Relaxed structures: P-3m1 CaMg2Sb2(0001) on R-3c GaF3(0001)

2 cells of CaMg2Sb2(0001) on 2 of GaF3(0001), with [11-20] along [11-20]; the film is strained by +3.8% and +3.8% in the plane and −2.2% along its normal. The learned potential PET-MAD placed the film on the substrate, for up to three pairs of terminations. DFT then relaxed up to 6 Å on each side of the interface, with the rest of the substrate held and the rest of the film rigid, and the same atoms of each slab alone.

The interface (6 Ca, 54 F, 18 Ga, 12 Mg and 12 Sb atoms), relaxed in r2SCAN+rVV10:
102
Lattice="-2.4146 4.1822 0 -7.2437 -4.1822 0 0 0 56" pbc="T T F"
F -2.761 1.756 7.094
Ga -2.942 1.624 8.796
F -6.285 -0.956 9.337
F -4.866 1.696 9.256
F -3.13 -0.043 9.543
F -1.159 1.669 9.535
F -3.103 3.182 9.8
Ga -7.276 -1.469 10.654
Ga -2.387 -1.306 10.693
F -6.594 -2.882 11.655
F -3.976 -1.255 11.686
F -8.738 -1.246 11.799
F -6.412 -0.147 11.796
F -4.171 1.428 11.762
F -1.612 -0.072 11.899
Ga -4.849 0.008 12.825
Ga -0.009 0.009 12.886
F -5.455 -1.404 13.933
F -3.324 0.142 13.949
F -5.721 1.26 13.947
F -8.13 0.139 13.957
F -0.863 1.294 13.969
F -3.064 2.785 13.955
Ga -4.829 -2.788 15.055
Ga -2.415 1.394 15.055
F -6.365 -2.66 16.154
F -3.95 -1.522 16.154
F -6.586 0 16.154
F -1.757 0 16.154
F -3.951 1.522 16.154
F -1.536 2.66 16.154
Ga -7.244 -1.394 17.253
Ga -2.415 -1.394 17.253
F -7.901 -2.788 18.351
F -5.708 -1.266 18.351
F -8.122 -0.128 18.351
F -3.293 -0.128 18.351
F -5.487 1.394 18.351
F -3.293 2.916 18.351
Ga -4.829 0 19.45
Ga 0 0 19.45
F -6.365 -2.916 20.549
F -4.172 -1.394 20.549
F -6.365 0.128 20.549
F -1.536 0.128 20.549
F -3.951 1.266 20.549
F -1.757 2.788 20.549
Ga -4.829 -2.788 21.648
Ga -2.415 1.394 21.648
F -8.111 -2.676 22.727
F -5.713 1.546 22.738
F -3.304 2.661 22.726
F -5.717 -1.545 22.757
F -7.876 -0.002 22.755
F -3.064 0.015 22.757
Ga -7.249 -1.421 23.838
Ga -2.411 -1.375 23.839
F -8.824 -1.322 24.851
F -3.969 -1.274 24.916
F -4.178 1.397 24.895
F -6.601 -2.774 25.014
F -6.363 -0.157 24.951
F -1.487 -0.14 24.955
Ga -9.6 -0.064 26.049
Ga -4.83 0.025 26.003
F -3.19 0.034 26.947
F -8.026 -0.189 26.995
F -5.498 1.291 27.209
F -3.101 2.763 27.156
F -5.387 -1.285 27.322
F -0.777 1.266 27.285
Mg -7.114 -1.367 28.345
Ga -2.609 1.301 28.279
Mg -3.945 -1.998 28.677
Sb -8.179 0.627 30.115
Sb -3.175 0.19 30.43
Ca -5.879 -0.803 31.889
Ca -3.04 3.261 31.884
Sb -8.054 -2.235 33.745
Sb -5.656 2.015 33.664
Mg -8.063 0.594 34.578
Mg -3.234 0.594 34.578
Mg -8.061 -2.199 36.595
Mg -5.646 1.983 36.595
Sb -8.062 0.593 37.463
Sb -3.233 0.593 37.463
Ca -5.646 -0.801 39.27
Ca -3.232 3.381 39.27
Sb -8.062 -2.194 41.077
Sb -5.648 1.988 41.077
Mg -8.063 0.594 41.946
Mg -3.234 0.594 41.946
Mg -8.061 -2.199 43.963
Mg -5.646 1.983 43.963
Sb -8.062 0.593 44.831
Sb -3.233 0.593 44.831
Ca -5.647 -0.804 46.571
Ca -3.233 3.378 46.571
Sb -8.058 -2.192 48.468
Sb -5.643 1.99 48.468
Mg -8.058 0.598 48.95
Mg -3.229 0.598 48.95

The strained slab of P-3m1 CaMg2Sb2(0001) alone (6 Ca, 12 Mg and 12 Sb atoms), relaxed in r2SCAN+rVV10:
30
Lattice="-2.4146 4.1822 0 -7.2437 -4.1822 0 0 0 33.6" pbc="T T F"
Mg -7.981 -2.239 7.125
Mg -5.567 1.939 7.125
Sb -7.98 0.547 7.593
Sb -3.152 0.547 7.592
Ca -5.561 -0.852 9.489
Ca -3.146 3.332 9.489
Sb -7.976 -2.241 11.235
Sb -5.562 1.94 11.234
Mg -7.974 0.546 12.103
Mg -3.145 0.546 12.103
Mg -7.972 -2.247 14.12
Mg -5.558 1.935 14.12
Sb -7.973 0.545 14.988
Sb -3.144 0.545 14.988
Ca -5.558 -0.85 16.796
Ca -3.143 3.332 16.796
Sb -7.973 -2.242 18.602
Sb -5.559 1.94 18.602
Mg -7.974 0.546 19.471
Mg -3.145 0.546 19.471
Mg -7.972 -2.247 21.488
Mg -5.558 1.935 21.488
Sb -7.973 0.545 22.356
Sb -3.144 0.545 22.356
Ca -5.559 -0.853 24.096
Ca -3.144 3.33 24.096
Sb -7.969 -2.241 25.993
Sb -5.555 1.941 25.993
Mg -7.969 0.55 26.476
Mg -3.14 0.55 26.476

The interface (6 Ca, 54 F, 18 Ga, 12 Mg and 12 Sb atoms), relaxed in r2SCAN+rVV10:
102
Lattice="-2.4146 4.1822 0 -7.2437 -4.1822 0 0 0 56" pbc="T T F"
F -2.35 1.768 7.383
F -6.231 1.09 7.591
F -6.627 -2.893 7.975
Ga -5.06 -2.871 8.774
Ga -2.309 1.433 9.046
F -3.035 -0.051 9.825
F -7.895 -0.137 9.935
F -3.34 2.666 9.941
F -5.657 -1.535 10.023
F -5.805 1.536 10.043
F -0.857 1.457 10.122
Ga -7.169 -1.378 11.122
Ga -4.891 2.735 11.071
F -1.539 -0.184 12.149
F -6.571 -2.794 12.212
F -8.748 -1.25 12.187
F -3.959 -1.239 12.202
F -6.358 -0.098 12.211
F -4.158 1.381 12.177
Ga -4.825 0.012 13.305
Ga -2.424 4.17 13.282
F -5.487 -1.394 14.385
F -8.122 0.128 14.385
F -3.293 0.128 14.385
F -5.708 1.266 14.385
F -0.879 1.266 14.385
F -3.072 2.788 14.385
Ga -4.829 -2.788 15.484
Ga -2.415 1.394 15.484
F -6.365 -2.66 16.583
F -3.95 -1.522 16.583
F -6.586 0 16.583
F -1.757 0 16.583
F -3.951 1.522 16.583
F -1.536 2.66 16.583
Ga -7.244 -1.394 17.682
Ga -2.415 -1.394 17.682
F -7.901 -2.788 18.78
F -5.708 -1.266 18.78
F -8.122 -0.128 18.78
F -3.293 -0.128 18.78
F -5.487 1.394 18.78
F -3.293 2.916 18.78
Ga -4.829 0 19.879
Ga 0 0 19.879
F -6.365 -2.916 20.978
F -4.172 -1.394 20.978
F -6.365 0.128 20.978
F -1.536 0.128 20.978
F -3.951 1.266 20.978
F -1.757 2.788 20.978
Ga -4.836 -2.769 22.058
Ga -2.41 1.377 22.086
F -8.097 -2.619 23.139
F -5.694 -1.472 23.159
F -7.908 0.039 23.156
F -3.041 -0.043 23.164
F -5.759 1.485 23.205
F -3.336 2.587 23.174
Ga -7.226 -1.326 24.237
Ga -4.864 2.719 24.295
F -8.829 -1.256 25.22
F -6.538 -2.762 25.259
F -1.525 -0.177 25.3
F -3.916 -1.169 25.438
F -6.421 -0.159 25.514
F -4.27 1.402 25.488
Ga -7.236 -4.093 26.289
Ga -4.883 -0.101 26.691
F -5.385 -1.88 27.371
F -1.102 0.988 27.419
F -8.631 -0.618 27.597
Mg -1.62 2.129 28.927
Mg -4.754 -2.237 29.13
Sb -4.451 0.762 29.17
Sb -6.886 -3.53 30.42
Ca -2.048 -0.687 31.676
Ca -6.983 -0.782 31.846
Sb -4.457 -2.105 33.479
Sb -2.153 2.025 33.531
Mg -6.933 -3.528 34.371
Mg -4.518 0.654 34.371
Mg -4.516 -2.139 36.389
Mg -2.102 2.043 36.389
Sb -6.932 -3.529 37.256
Sb -4.517 0.653 37.256
Ca -6.931 -0.742 39.064
Ca -2.102 -0.742 39.064
Sb -4.517 -2.135 40.87
Sb -2.103 2.047 40.87
Mg -6.933 -3.528 41.739
Mg -4.518 0.654 41.739
Mg -4.516 -2.139 43.757
Mg -2.102 2.043 43.757
Sb -6.932 -3.529 44.624
Sb -4.517 0.653 44.624
Ca -6.931 -0.745 46.364
Ca -2.102 -0.745 46.364
Sb -4.513 -2.133 48.261
Sb -2.099 2.049 48.261
Mg -6.928 -3.525 48.744
Mg -4.513 0.658 48.744
